Relaxed point defects in CuZn2GaS4 (I-4)

Each is one defect in a periodic cell, named by the atoms that it adds and removes. Nearby atoms may have rearranged, and its site needn't be the most stable one. Unless it was free, the lattice is the bulk crystal's, which may come from another functional.

Zn in place of one S atom (Cu6Ga6S23Zn13, charge -2), loosely relaxed in r2SCAN:
48
Lattice="2.6687 -8.006 -5.3526 2.6687 8.006 -5.3526 8.006 -2.6687 5.3526" pbc="T T T"
Zn 5.331 -2.631 -8.079
Ga 7.972 0.03 -8.004
S 6.619 -3.949 -6.757
S 3.997 -1.32 -6.71
S 9.339 -1.313 -6.734
S 6.693 1.355 -6.653
S 4.022 4.136 -6.731
Cu 8.062 -2.753 -5.49
Zn 5.361 -5.255 -5.36
Cu 2.693 -2.639 -5.35
Zn 5.302 0.032 -5.316
S 6.697 -1.456 -4.216
S 3.921 1.437 -4.156
S 6.659 4.112 -4.16
S 12.066 -1.355 -4.061
S 9.427 1.394 -4.143
S 4.021 -3.913 -3.971
S 9.348 -3.905 -3.998
S 4.008 6.758 -4.048
S 6.621 -6.639 -3.945
Zn 8.068 -0.078 -2.813
Zn 2.673 -5.305 -2.666
Ga 10.746 -2.669 -2.702
Ga 5.415 -2.553 -2.708
Zn 2.736 0.087 -2.731
Ga 5.396 2.706 -2.709
Zn 8.029 5.223 -2.661
Zn 8.021 -5.266 -2.648
Zn 6.627 1.119 -1.577
S 9.439 -6.663 -1.365
S 9.487 -1.345 -1.414
S 6.668 -3.903 -1.324
S 4.24 -1.103 -1.34
S 1.332 1.315 -1.269
S 9.236 3.81 -1.293
Zn 8.066 -7.996 -0.056
Zn 2.765 -2.468 -0.102
Cu 10.673 0.115 -0.122
Cu 10.58 5.231 -0.111
Cu 5.352 -5.27 -0.018
Zn 8.108 -2.582 -0.038
Cu 5.618 0.247 0.381
Zn 7.353 2.067 0.439
S 9.368 -3.999 1.338
S 9.372 1.293 1.342
S 6.761 -1.377 1.444
Ga 7.954 -5.288 2.65
Ga 8.11 -0.024 2.701

Zn in place of one S atom (Cu6Ga6S23Zn13, charge -4), loosely relaxed in r2SCAN:
48
Lattice="2.6687 -8.006 -5.3526 2.6687 8.006 -5.3526 8.006 -2.6687 5.3526" pbc="T T T"
Zn 5.434 -2.435 -8.021
Zn 5.32 2.645 -7.911
S 6.721 -3.826 -6.804
S 3.903 4.047 -6.671
S 3.915 -1.313 -6.639
S 9.343 -1.346 -6.585
S 6.509 1.379 -6.453
Zn 5.563 -5.337 -5.559
Cu 2.681 -2.794 -5.372
Cu 2.74 -7.897 -5.267
Cu 8.066 -2.734 -5.328
Zn 10.587 0.027 -5.256
Cu 7.986 2.709 -5.311
Zn 5.221 5.423 -5.287
Zn 5.189 0.014 -5.221
S 4.031 -4.183 -4.096
S 6.592 -1.482 -4.101
S 6.69 4.147 -4.084
S 12.003 -1.322 -3.958
S 3.796 1.38 -4.044
S 4.115 6.906 -3.955
S 9.419 -3.907 -3.92
S 9.204 1.345 -3.916
Zn 7.952 -5.499 -2.897
Ga 5.298 -2.798 -2.794
Zn 2.589 -0.022 -2.733
Ga 5.449 2.64 -2.713
Ga 10.567 2.645 -2.681
Ga 5.695 -7.469 -2.596
Ga 10.649 -2.609 -2.602
Zn 7.975 5.334 -2.556
Zn 7.384 -0.283 -2.209
S 3.915 -1.519 -1.5
S 9.319 -6.727 -1.369
S 6.639 -4.082 -1.434
S 1.311 1.381 -1.362
S 9.343 -1.332 -1.293
S 9.502 4.096 -1.283
Zn 6.491 1.502 -1.005
Cu 5.652 -0.628 -0.414
Zn 8.001 -2.744 -0.057
Cu 10.573 0.084 0.009
Zn 8.095 2.724 -0.013
S 4.664 1.378 0.514
S 9.31 -4.153 1.29
S 6.747 -1.414 1.411
S 9.438 1.424 1.449
Ga 8.05 0.056 2.627

Zn in place of one S atom (Cu6Ga6S23Zn13, charge +1, atomic moments summing to 0.6 μB), loosely relaxed in r2SCAN:
48
Lattice="2.6687 -8.006 -5.3526 2.6687 8.006 -5.3526 8.006 -2.6687 5.3526" pbc="T T T"
Zn 5.397 -2.643 -7.978
S 6.736 -3.997 -6.664
S 3.971 -1.329 -6.687
S 9.303 -1.297 -6.702
S 6.704 1.345 -6.693
S 3.977 4.046 -6.709
Zn 5.329 -5.307 -5.39
Cu 2.678 -2.661 -5.354
Cu 8.007 -2.626 -5.363
Zn 5.307 0.042 -5.38
S 3.931 1.393 -4.109
S 6.648 4.012 -4.071
S 6.673 -6.671 -4.028
S 4.014 -3.956 -4.025
S 9.344 -3.951 -4.032
S 6.657 -1.334 -4.035
S 12.004 -1.345 -4.038
S 9.317 1.41 -4.038
S 3.989 6.738 -4.027
Zn 8.207 -0.175 -2.841
Ga 5.302 2.654 -2.762
Ga 5.317 -7.989 -2.681
Zn 2.671 -5.325 -2.69
Zn 8.035 -5.328 -2.672
Ga 5.355 -2.676 -2.694
Ga 10.719 -2.676 -2.696
Zn 2.658 0.039 -2.727
Zn 7.962 5.308 -2.666
S 4.066 -1.294 -1.381
S 9.384 -6.668 -1.326
S 6.648 -3.984 -1.349
S 9.401 -1.368 -1.328
S 1.299 1.329 -1.324
S 9.343 3.965 -1.326
Zn 6.542 1.215 -1.184
Cu 10.649 0.061 -0.072
Zn 8.001 -7.988 -0.016
Cu 5.31 -5.297 -0.025
Zn 8.016 -2.688 -0.007
Zn 2.651 -2.608 -0.022
Cu 10.638 5.338 -0.023
Zn 8.139 2.688 0.161
Cu 5.151 -0.259 0.268
S 9.342 -4.041 1.324
S 6.726 -1.337 1.388
S 9.417 1.283 1.401
Ga 8.007 -5.325 2.668
Ga 8.031 0.018 2.716

Zn in place of one S atom (Cu6Ga6S23Zn13, charge -1, atomic moments summing to 0.6 μB), loosely relaxed in r2SCAN:
48
Lattice="2.6687 -8.006 -5.3526 2.6687 8.006 -5.3526 8.006 -2.6687 5.3526" pbc="T T T"
Zn 5.377 -2.649 -8.038
Ga 7.99 0.023 -8.014
S 6.716 -4.012 -6.77
S 3.986 -1.316 -6.724
S 9.33 -1.303 -6.709
S 6.705 1.359 -6.672
S 4.027 4.134 -6.737
Cu 8.033 -2.717 -5.458
Zn 5.389 -5.273 -5.376
Zn 5.294 0.045 -5.366
Cu 2.704 -2.639 -5.349
S 6.684 -1.399 -4.177
S 3.881 1.429 -4.203
S 6.668 4.111 -4.166
S 12.046 -1.35 -4.053
S 9.406 1.419 -4.12
S 6.651 -6.646 -3.955
S 4.047 -3.918 -3.993
S 9.327 -3.926 -4.002
S 4.006 6.756 -4.036
Zn 8.108 -0.073 -2.889
Ga 5.382 2.65 -2.88
Zn 2.682 -5.303 -2.685
Ga 10.717 -2.663 -2.716
Ga 5.396 -2.565 -2.696
Zn 2.731 0.078 -2.72
Zn 8.015 -5.277 -2.63
Zn 8.011 5.235 -2.629
Zn 6.6 1.19 -1.555
S 9.418 -1.325 -1.416
S 9.441 -6.664 -1.348
S 6.662 -3.903 -1.328
S 4.241 -1.105 -1.328
S 1.341 1.294 -1.251
S 9.228 3.812 -1.277
Zn 2.745 -2.466 -0.092
Cu 10.637 0.136 -0.148
Cu 10.57 5.235 -0.087
Zn 8.059 -7.987 -0.045
Cu 5.348 -5.27 -0.032
Zn 8.082 -2.605 -0.011
Cu 5.633 0.234 0.362
Zn 7.439 2.075 0.458
S 9.378 -4 1.337
S 9.392 1.273 1.394
S 6.755 -1.379 1.464
Ga 7.968 -5.261 2.667
Ga 8.11 -0.048 2.741

Zn in place of one S atom (Cu6Ga6S23Zn13, charge -3, atomic moments summing to 0.6 μB), loosely relaxed in r2SCAN:
48
Lattice="2.6687 -8.006 -5.3526 2.6687 8.006 -5.3526 8.006 -2.6687 5.3526" pbc="T T T"
Zn 5.35 -2.451 -8.073
Zn 5.328 2.634 -7.929
S 6.643 -3.794 -6.8
S 3.914 4.037 -6.678
S 3.915 -1.305 -6.629
S 9.31 -1.324 -6.618
S 6.52 1.368 -6.473
Zn 5.569 -5.358 -5.516
Cu 2.687 -2.797 -5.367
Cu 8.018 -2.688 -5.358
Cu 2.686 -7.937 -5.328
Zn 10.563 0.012 -5.261
Cu 7.987 2.679 -5.311
Zn 5.216 5.445 -5.329
Zn 5.219 0.028 -5.21
S 4.045 -4.172 -4.088
S 6.681 4.157 -4.126
S 6.609 -1.457 -4.044
S 12.001 -1.331 -3.981
S 3.894 1.441 -3.983
S 4.049 6.866 -3.994
S 9.37 -3.878 -3.939
S 9.199 1.326 -3.906
Zn 7.983 -5.497 -2.856
Ga 5.314 -2.812 -2.774
Ga 5.614 -7.501 -2.676
Zn 2.644 0.003 -2.723
Ga 10.579 2.62 -2.69
Ga 5.439 2.829 -2.686
Ga 10.677 -2.616 -2.623
Zn 7.933 5.363 -2.59
Zn 7.479 -0.283 -2.188
S 3.983 -1.481 -1.471
S 9.327 -6.745 -1.353
S 6.653 -4.113 -1.422
S 9.372 -1.381 -1.269
S 1.324 1.361 -1.344
S 9.421 4.05 -1.321
Zn 6.442 1.507 -1.087
Cu 5.713 -0.599 -0.346
Zn 8.037 -2.813 -0.039
Cu 10.608 0.051 0.013
Zn 8.069 2.807 0.068
S 4.722 1.411 0.546
S 9.356 -4.158 1.333
S 6.782 -1.463 1.42
S 9.358 1.378 1.386
Ga 8.037 0.013 2.658

Zn in place of one Cu atom (Cu5Ga6S24Zn13, charge +1), loosely relaxed in r2SCAN:
48
Lattice="2.6687 -8.006 -5.3526 2.6687 8.006 -5.3526 8.006 -2.6687 5.3526" pbc="T T T"
Zn 5.305 -2.707 -8.002
S 6.706 -4.018 -6.678
S 3.969 -1.325 -6.689
S 9.294 -1.325 -6.691
S 6.709 1.328 -6.678
S 3.963 4.006 -6.685
Cu 2.672 -2.666 -5.358
Cu 8.002 -2.669 -5.359
Cu 2.67 2.66 -5.356
Zn 5.353 -5.31 -5.314
Zn 5.341 -0.001 -5.346
S 6.68 -6.711 -4.03
S 3.998 -3.957 -4.012
S 9.338 -3.964 -4.028
S 6.675 -1.372 -4.031
S 11.991 -1.352 -4.022
S 4.004 1.371 -4.021
S 9.342 1.375 -4.018
S 6.671 3.957 -4.022
S 4.015 6.688 -4.002
Ga 5.357 -7.969 -2.663
Zn 2.694 -5.321 -2.656
Zn 8 -5.328 -2.681
Ga 5.351 -2.664 -2.682
Ga 10.652 -2.693 -2.664
Zn 2.709 -0.032 -2.695
Zn 8.006 -0.013 -2.685
Ga 5.333 2.664 -2.678
S 1.322 1.365 -1.358
S 9.352 3.967 -1.351
S 9.377 -6.671 -1.335
S 6.633 -3.996 -1.336
S 4.049 -1.352 -1.322
S 9.382 -1.345 -1.334
S 6.635 1.335 -1.345
Zn 7.978 -7.975 -0.033
Cu 5.341 -5.335 -0.005
Zn 2.694 -2.696 -0.021
Zn 8.004 -2.67 -0.012
Cu 5.344 0 -0.009
Zn 7.968 2.636 0.021
S 9.347 -4.033 1.322
S 6.67 -1.304 1.326
S 9.337 1.285 1.323
Ga 8.041 -5.355 2.641
Zn 5.309 -2.648 2.646
Ga 7.97 0.019 2.647
Zn 8.008 -2.669 5.334

Zn in place of one Ga atom (Cu6Ga5S24Zn13, charge -1), loosely relaxed in r2SCAN:
48
Lattice="2.6687 -8.006 -5.3526 2.6687 8.006 -5.3526 8.006 -2.6687 5.3526" pbc="T T T"
Zn 5.365 -2.701 -8
Ga 7.998 -0.005 -8.032
Zn 5.339 2.663 -8.007
S 6.697 -4 -6.657
S 3.965 -1.33 -6.701
S 9.307 -1.321 -6.688
S 6.707 1.312 -6.674
S 3.963 4.017 -6.684
Zn 5.353 -5.312 -5.363
Cu 2.671 -2.667 -5.355
Cu 7.998 -2.66 -5.354
Zn 5.292 0.016 -5.328
S 6.666 -6.718 -4.024
S 3.994 -3.971 -4.005
S 9.342 -3.965 -4.024
S 6.666 -1.359 -4.024
S 12.008 -1.366 -4.021
S 3.97 1.354 -4.036
S 9.341 1.364 -4.02
S 6.699 3.986 -4.047
S 4.003 6.702 -4.02
Zn 8.007 -5.342 -2.693
Ga 5.339 -2.658 -2.686
Ga 10.672 -2.675 -2.682
Zn 2.683 0.011 -2.698
Zn 5.342 2.665 -2.685
Ga 10.67 2.665 -2.68
Zn 7.991 5.317 -2.699
Zn 7.972 0.021 -2.649
S 6.644 -3.992 -1.351
S 9.373 -1.348 -1.35
S 9.382 -6.682 -1.338
S 4.039 -1.344 -1.338
S 1.299 1.345 -1.329
S 6.653 1.328 -1.308
S 9.378 3.989 -1.33
Zn 8.004 -8.001 -0.006
Cu 5.344 -5.332 -0.008
Zn 2.699 -2.682 0.015
Zn 8.007 -2.662 -0.009
Cu 5.344 -0.007 -0.001
Cu 10.668 -0.006 -0.009
Zn 7.991 2.645 -0.014
S 9.329 -4.044 1.326
S 6.685 -1.303 1.345
S 9.347 1.305 1.332
Ga 8.024 0.001 2.666
Cu 8.007 -2.67 5.349

Ga in place of one S atom (Cu6Ga7S23Zn12, charge +1), loosely relaxed in r2SCAN:
48
Lattice="2.6687 -8.006 -5.3526 2.6687 8.006 -5.3526 8.006 -2.6687 5.3526" pbc="T T T"
Zn 5.436 -2.649 -7.945
S 6.784 -4.034 -6.683
S 3.958 -1.339 -6.7
S 9.304 -1.296 -6.695
S 6.706 1.347 -6.697
S 3.994 4.067 -6.719
Zn 5.352 -5.291 -5.397
Cu 8.005 -2.632 -5.364
Zn 5.277 0.045 -5.418
Cu 2.668 -2.653 -5.348
S 3.873 1.377 -4.186
S 6.619 -1.351 -4.081
S 6.637 4.007 -4.089
S 6.681 -6.67 -4.023
S 4.014 -3.949 -4.032
S 9.344 -3.929 -4.008
S 12.004 -1.339 -4.034
S 9.313 1.419 -4.047
S 3.99 6.745 -4.018
Zn 8.255 -0.275 -2.986
Ga 5.308 2.544 -2.85
Ga 5.323 -7.991 -2.676
Zn 2.677 -5.32 -2.696
Zn 8.035 -5.315 -2.666
Ga 5.345 -2.675 -2.692
Ga 10.72 -2.662 -2.689
Zn 2.655 0.047 -2.737
Ga 10.656 2.695 -2.662
Zn 7.946 5.27 -2.646
S 4.091 -1.259 -1.376
S 9.386 -6.663 -1.329
S 6.645 -3.971 -1.35
S 9.383 -1.335 -1.342
S 1.309 1.314 -1.299
S 9.304 3.935 -1.283
Ga 6.501 1.375 -1.087
Cu 10.631 0.112 -0.101
Zn 8.012 -7.982 -0.022
Cu 5.309 -5.285 -0.04
Zn 8.014 -2.675 -0.008
Zn 2.665 -2.587 -0.017
Cu 10.622 5.324 -0.018
Cu 5.203 -0.233 0.271
Zn 8.121 2.616 0.258
S 9.325 -4.039 1.331
S 6.731 -1.365 1.427
S 9.462 1.267 1.466
Ga 8.045 0.004 2.74

Ga in place of one S atom (Cu6Ga7S23Zn12, charge +3), loosely relaxed in r2SCAN:
48
Lattice="2.6687 -8.006 -5.3526 2.6687 8.006 -5.3526 8.006 -2.6687 5.3526" pbc="T T T"
Zn 5.366 -2.62 -7.977
Ga 7.993 0.025 -8.013
S 9.31 -1.28 -6.679
S 6.729 1.367 -6.679
S 4.019 4.047 -6.697
S 6.739 -3.96 -6.597
S 3.985 -1.324 -6.643
Zn 5.308 -5.349 -5.363
Cu 2.684 -2.662 -5.35
Zn 5.347 0.062 -5.417
Cu 2.698 2.744 -5.398
Cu 8.046 -2.582 -5.32
S 6.697 4.014 -4.058
S 6.668 -6.68 -4.024
S 4.005 -3.97 -4.042
S 9.33 -3.906 -3.967
S 12.018 -1.354 -4.02
S 6.638 -1.304 -3.963
S 3.976 1.395 -4.021
S 9.356 1.415 -4.041
S 3.996 6.74 -4.01
Zn 8.414 -0.277 -2.93
Ga 5.141 2.948 -2.869
Zn 8.035 -5.358 -2.659
Zn 2.689 -5.34 -2.688
Ga 5.361 -2.784 -2.695
Zn 2.549 0.043 -2.698
Ga 10.751 -2.652 -2.641
Zn 7.982 5.383 -2.65
Ga 5.973 0.546 -1.849
S 4.065 -1.306 -1.43
S 9.355 3.994 -1.372
S 9.397 -6.653 -1.32
S 6.665 -4.006 -1.323
S 9.441 -1.36 -1.256
S 1.27 1.35 -1.315
Zn 8.048 -7.986 -0.015
Cu 5.337 -5.315 -0.009
Zn 8.019 -2.703 0.015
Zn 2.63 -2.609 0.015
Cu 10.632 5.326 -0.011
Cu 5.108 -0.285 0.283
Zn 8.326 2.989 0.343
S 9.353 -4.053 1.319
S 6.734 -1.308 1.356
S 9.398 1.301 1.37
Ga 8.039 -5.332 2.677
Ga 8.012 0.044 2.714

Ga in place of one S atom (Cu6Ga7S23Zn12, charge -1), loosely relaxed in r2SCAN:
48
Lattice="2.6687 -8.006 -5.3526 2.6687 8.006 -5.3526 8.006 -2.6687 5.3526" pbc="T T T"
Zn 5.372 -2.615 -8.006
S 6.686 -3.981 -6.746
S 3.977 -1.316 -6.681
S 9.326 -1.298 -6.716
S 6.707 1.337 -6.675
S 3.989 4.074 -6.712
Cu 8.062 -2.728 -5.464
Zn 5.368 -5.282 -5.404
Cu 2.672 -2.663 -5.356
Zn 5.301 0.028 -5.324
S 6.658 -1.478 -4.187
S 3.928 1.415 -4.128
S 6.66 4.032 -4.083
S 6.693 -6.664 -4.023
S 4.003 -3.973 -4.019
S 12.03 -1.345 -4.041
S 9.295 1.343 -4.005
S 4.013 6.762 -4.037
S 9.335 -3.856 -3.94
Zn 2.67 0.07 -2.756
Ga 5.337 -7.97 -2.678
Zn 2.671 -5.325 -2.674
Zn 8.034 -5.285 -2.663
Ga 5.369 -2.649 -2.735
Zn 7.895 -0.195 -2.702
Ga 5.397 2.598 -2.677
Ga 10.611 2.67 -2.68
Zn 7.997 5.272 -2.658
Ga 10.731 -2.63 -2.65
S 4.096 -1.254 -1.396
S 9.38 -6.675 -1.339
S 6.629 -3.96 -1.336
S 9.446 -1.35 -1.339
Ga 6.709 1.195 -1.282
S 1.31 1.336 -1.314
S 9.291 3.911 -1.273
Cu 10.65 0.098 -0.055
Cu 10.63 5.311 -0.053
Zn 7.989 -7.971 0.016
Cu 5.346 -5.315 0.004
Zn 8.066 -2.656 -0.044
Zn 2.7 -2.592 -0.029
Zn 7.829 2.59 0.21
Cu 5.235 -0.224 0.254
S 9.325 -4.053 1.338
S 6.756 -1.36 1.41
S 9.402 1.335 1.396
Ga 8.068 0.031 2.693

Ga in place of one S atom (Cu6Ga7S23Zn12, charge -3), loosely relaxed in r2SCAN:
48
Lattice="2.6687 -8.006 -5.3526 2.6687 8.006 -5.3526 8.006 -2.6687 5.3526" pbc="T T T"
Zn 5.369 -2.626 -7.995
Zn 5.35 2.689 -7.99
S 6.721 -3.922 -6.721
S 3.987 -1.301 -6.682
S 9.347 -1.28 -6.698
S 3.934 4.021 -6.708
S 6.665 1.369 -6.596
Zn 5.448 -5.289 -5.417
Cu 2.689 -2.681 -5.384
Cu 8.084 -2.669 -5.406
Cu 2.745 -7.905 -5.342
Zn 5.28 0.027 -5.27
Zn 5.303 5.352 -5.344
S 6.694 -6.73 -4.058
S 6.644 -1.436 -4.122
S 3.928 1.419 -4.091
S 9.395 1.408 -4.101
S 6.661 4.058 -4.064
S 4.021 -4.004 -4.038
S 9.441 -3.885 -4.028
S 12.027 -1.321 -4.014
S 4.028 6.764 -4.001
Zn 8.09 -5.318 -2.812
Ga 5.353 -2.659 -2.726
Zn 2.693 0.042 -2.748
Zn 7.865 0.082 -2.659
Zn 8.011 5.29 -2.666
Ga 5.337 -7.907 -2.638
Ga 10.688 -2.625 -2.641
Ga 5.482 2.532 -2.566
S 9.431 -6.665 -1.419
S 6.671 -4.005 -1.411
S 3.954 -1.406 -1.414
S 9.394 -1.318 -1.373
S 1.355 1.389 -1.365
S 9.51 4.086 -1.335
Ga 6.609 1.18 -1.098
Zn 8.032 -2.651 -0.069
Zn 8.015 2.679 -0.128
Zn 8.059 -7.938 -0.035
Cu 5.347 -5.248 0.002
Cu 5.213 -0.212 0.026
Cu 10.613 0.047 -0.032
S 9.345 -4.04 1.288
S 6.713 -1.37 1.356
S 9.408 1.383 1.357
Ga 7.99 -5.317 2.637
Ga 8.072 0.022 2.578

Ga in place of one S atom (Cu6Ga7S23Zn12, charge +2, atomic moments summing to 0.7 μB), loosely relaxed in r2SCAN:
48
Lattice="2.6687 -8.006 -5.3526 2.6687 8.006 -5.3526 8.006 -2.6687 5.3526" pbc="T T T"
Zn 5.374 -2.645 -8.016
S 3.989 -1.334 -6.686
S 9.297 -1.278 -6.696
S 6.714 1.354 -6.685
S 4.008 4.051 -6.707
S 6.705 -3.959 -6.647
Zn 5.317 -5.311 -5.378
Cu 2.692 -2.655 -5.36
Cu 8.007 -2.599 -5.366
Zn 5.312 0.057 -5.391
S 3.945 1.407 -4.076
S 6.677 -6.663 -4.026
S 4.007 -3.956 -4.026
S 9.323 -3.92 -4.012
S 12.011 -1.35 -4.033
S 6.644 -1.329 -4.024
S 9.322 1.392 -4.023
S 6.663 3.999 -4.048
S 3.986 6.747 -4.033
Zn 8.287 -0.252 -2.846
Ga 5.309 -7.978 -2.678
Zn 2.684 -5.335 -2.69
Ga 5.355 -2.709 -2.695
Ga 10.742 -2.667 -2.672
Zn 2.604 0.056 -2.738
Ga 5.247 2.755 -2.739
Zn 7.945 5.343 -2.658
Zn 8.032 -5.332 -2.65
Ga 6.308 0.788 -1.504
S 4.061 -1.279 -1.401
S 9.356 3.99 -1.375
S 9.387 -6.656 -1.318
S 6.646 -3.988 -1.332
S 9.456 -1.382 -1.289
S 1.289 1.351 -1.327
Cu 10.69 0.075 -0.07
Zn 8.017 -7.988 -0.011
Cu 5.325 -5.31 -0.009
Zn 8.031 -2.7 -0.009
Zn 2.649 -2.617 0.015
Cu 10.632 5.343 -0.032
Cu 5.124 -0.288 0.305
Zn 8.318 2.959 0.318
S 9.346 -4.054 1.314
S 9.371 1.276 1.35
S 6.733 -1.35 1.384
Ga 8.03 -5.343 2.66
Ga 8.003 0.025 2.72

Ga in place of one S atom (Cu6Ga7S23Zn12, charge -2, atomic moments summing to 0.5 μB), loosely relaxed in r2SCAN:
48
Lattice="2.6687 -8.006 -5.3526 2.6687 8.006 -5.3526 8.006 -2.6687 5.3526" pbc="T T T"
Zn 5.398 -2.628 -7.993
S 6.717 -3.965 -6.728
S 3.994 -1.304 -6.697
S 9.344 -1.28 -6.71
S 6.705 1.348 -6.666
S 3.958 4.054 -6.728
Zn 5.404 -5.274 -5.404
Cu 2.687 -2.651 -5.379
Cu 8.072 -2.693 -5.434
Zn 5.301 0.033 -5.321
S 6.663 -1.441 -4.159
S 3.944 1.418 -4.12
S 9.346 1.375 -4.062
S 6.672 4.047 -4.086
S 6.687 -6.689 -4.027
S 4.009 -3.972 -4.035
S 9.391 -3.862 -3.986
S 12.052 -1.33 -4.042
S 4.025 6.763 -4.029
Zn 2.683 0.072 -2.764
Ga 5.347 -7.954 -2.674
Zn 2.683 -5.312 -2.669
Zn 8.059 -5.286 -2.732
Ga 5.358 -2.633 -2.738
Ga 10.728 -2.622 -2.659
Zn 7.9 -0.065 -2.687
Zn 8.011 5.296 -2.678
Ga 5.472 2.552 -2.615
S 9.405 -6.658 -1.38
S 6.656 -3.958 -1.38
S 4.009 -1.333 -1.411
S 9.437 -1.341 -1.361
S 1.337 1.39 -1.354
S 9.402 4.011 -1.308
Ga 6.683 1.164 -1.176
Zn 8.05 -2.628 -0.054
Zn 8.039 -7.953 -0.011
Cu 5.359 -5.28 -0.015
Zn 2.667 -2.635 -0.032
Cu 0.035 0.043 -0.039
Cu 10.641 0.075 -0.045
Zn 7.936 2.661 0.038
Cu 5.219 -0.193 0.129
S 9.338 -4.036 1.303
S 6.724 -1.336 1.378
S 9.428 1.375 1.373
Ga 7.961 -5.315 2.643
Ga 8.071 0.054 2.621

Ga in place of one Cu atom (Cu5Ga7S24Zn12, charge +2), relaxed in r2SCAN:
48
Lattice="2.6687 -8.006 -5.3526 2.6687 8.006 -5.3526 8.006 -2.6687 5.3526" pbc="T T T"
Zn 5.267 -2.726 -7.988
S 6.702 -4.008 -6.697
S 3.977 -1.329 -6.675
S 9.263 -1.332 -6.698
S 6.702 1.334 -6.659
S 3.966 3.976 -6.684
Cu 2.672 -2.659 -5.354
Cu 7.977 -2.667 -5.357
Zn 5.386 -5.287 -5.294
Zn 5.336 -0.001 -5.321
S 6.686 -6.711 -4.032
S 9.325 -3.961 -4.042
S 4.013 -3.944 -4.026
S 6.67 -1.368 -4.023
S 11.993 -1.361 -4.03
S 3.995 1.372 -4.013
S 9.351 1.377 -4.016
S 6.66 3.96 -4.008
S 4.006 6.693 -4.031
Zn 7.988 -5.313 -2.677
Ga 5.364 -2.665 -2.676
Zn 2.732 -0.069 -2.718
Zn 8.008 -0.014 -2.69
Ga 5.331 2.65 -2.669
Ga 5.362 -7.928 -2.646
Zn 2.745 -5.294 -2.644
Ga 10.632 -2.742 -2.642
S 9.401 -1.337 -1.355
S 9.377 -6.653 -1.335
S 6.63 -4.001 -1.328
S 4.066 -1.34 -1.324
S 1.311 1.338 -1.329
S 6.655 1.343 -1.342
S 9.374 3.99 -1.334
Zn 7.953 -7.957 -0.075
Zn 2.725 -2.72 -0.063
Cu 5.339 -5.329 0.006
Zn 8.012 -2.667 -0.039
Cu 5.357 0.013 -0.015
Cu 10.671 -0.018 0.002
Zn 7.957 2.628 0.053
S 9.339 -4.026 1.314
S 6.673 -1.315 1.306
S 9.325 1.258 1.336
Ga 8.082 -5.381 2.624
Zn 5.282 -2.615 2.624
Ga 7.925 0.017 2.643
Ga 8.004 -2.667 5.348

Ga in place of one Cu atom (Cu5Ga7S24Zn12, charge +1, atomic moments summing to 0.7 μB), relaxed in r2SCAN:
48
Lattice="2.6687 -8.006 -5.3526 2.6687 8.006 -5.3526 8.006 -2.6687 5.3526" pbc="T T T"
Zn 5.285 -2.735 -7.959
S 6.722 -4.022 -6.663
S 3.962 -1.318 -6.673
S 9.322 -1.339 -6.671
S 6.719 1.321 -6.682
S 3.95 4.019 -6.679
Cu 2.67 -2.672 -5.358
Cu 8.007 -2.668 -5.353
Zn 5.357 -0.001 -5.353
Ga 2.731 -7.984 -5.339
Zn 5.363 -5.307 -5.311
S 4.022 1.381 -4.051
S 6.665 -6.73 -4.031
S 3.992 -3.969 -4.015
S 9.325 -3.963 -4.008
S 6.671 -1.38 -4.032
S 9.328 1.365 -4.023
S 6.681 3.948 -4.03
S 11.915 -1.293 -3.933
S 4.097 6.574 -3.902
Zn 7.985 -5.344 -2.685
Ga 5.344 -2.67 -2.688
Zn 2.735 -0.033 -2.742
Zn 7.994 -0.016 -2.681
Ga 5.334 2.666 -2.683
Ga 5.38 -7.992 -2.631
Zn 2.694 -5.306 -2.626
Ga 10.617 -2.689 -2.622
S 1.402 1.453 -1.478
S 9.325 3.938 -1.399
S 9.377 -6.674 -1.341
S 6.624 -4.005 -1.347
S 4.044 -1.347 -1.338
S 9.345 -1.343 -1.303
S 6.628 1.338 -1.345
Zn 7.977 -7.966 -0.032
Cu 5.345 -5.339 -0.008
Zn 2.716 -2.714 -0.037
Zn 7.972 -2.683 -0.007
Cu 5.336 0.004 -0.019
Cu 10.667 -0.004 -0.006
Zn 7.951 2.662 0.011
S 9.34 -4.034 1.308
S 6.66 -1.294 1.32
S 9.337 1.325 1.291
Ga 8.039 -5.367 2.618
Zn 5.306 -2.645 2.632
Ga 7.97 0.057 2.602

Ga in place of one Zn atom (Cu6Ga7S24Zn11, charge +1), loosely relaxed in r2SCAN:
48
Lattice="2.6687 -8.006 -5.3526 2.6687 8.006 -5.3526 8.006 -2.6687 5.3526" pbc="T T T"
Zn 5.369 -2.692 -8.029
Ga 8.025 -0.036 -8.04
Zn 5.308 2.681 -8.03
S 6.718 -4.035 -6.678
S 3.978 -1.303 -6.662
S 9.314 -1.33 -6.679
S 3.957 4.013 -6.684
S 6.687 1.297 -6.648
Zn 5.333 -5.359 -5.354
Cu 8.008 -2.671 -5.361
Cu 2.672 -2.671 -5.349
Ga 5.326 -0.001 -5.347
S 6.654 -1.348 -4.054
S 6.664 -6.714 -4.011
S 3.997 -3.983 -4.022
S 9.344 -3.967 -4.015
S 12.02 -1.371 -4.027
S 4.016 1.348 -4.041
S 9.338 1.37 -4.027
S 6.678 3.981 -4.035
S 3.995 6.708 -4.015
Zn 8.013 -5.349 -2.675
Ga 5.302 -2.682 -2.676
Ga 10.656 -2.633 -2.704
Zn 2.632 -0.039 -2.671
Zn 8.023 0.03 -2.66
Ga 5.38 2.689 -2.679
S 6.621 -3.997 -1.354
S 9.389 -6.679 -1.329
S 4.038 -1.338 -1.335
S 9.364 -1.348 -1.329
S 1.299 1.34 -1.345
S 6.631 1.344 -1.33
S 9.384 3.99 -1.328
Zn 8.017 -7.998 0.001
Cu 5.335 -5.334 -0.003
Zn 2.657 -2.661 -0.007
Zn 7.975 -2.67 -0.001
Cu 0.006 0 -0.01
Cu 5.33 0.004 0.001
Cu 10.669 -0.006 -0.007
Zn 8.02 2.671 0.001
S 9.326 -4.044 1.31
S 6.668 -1.289 1.33
S 9.352 1.301 1.338
Ga 8 -5.336 2.669
Zn 5.359 -2.67 2.678
Ga 8.005 -0.001 2.669
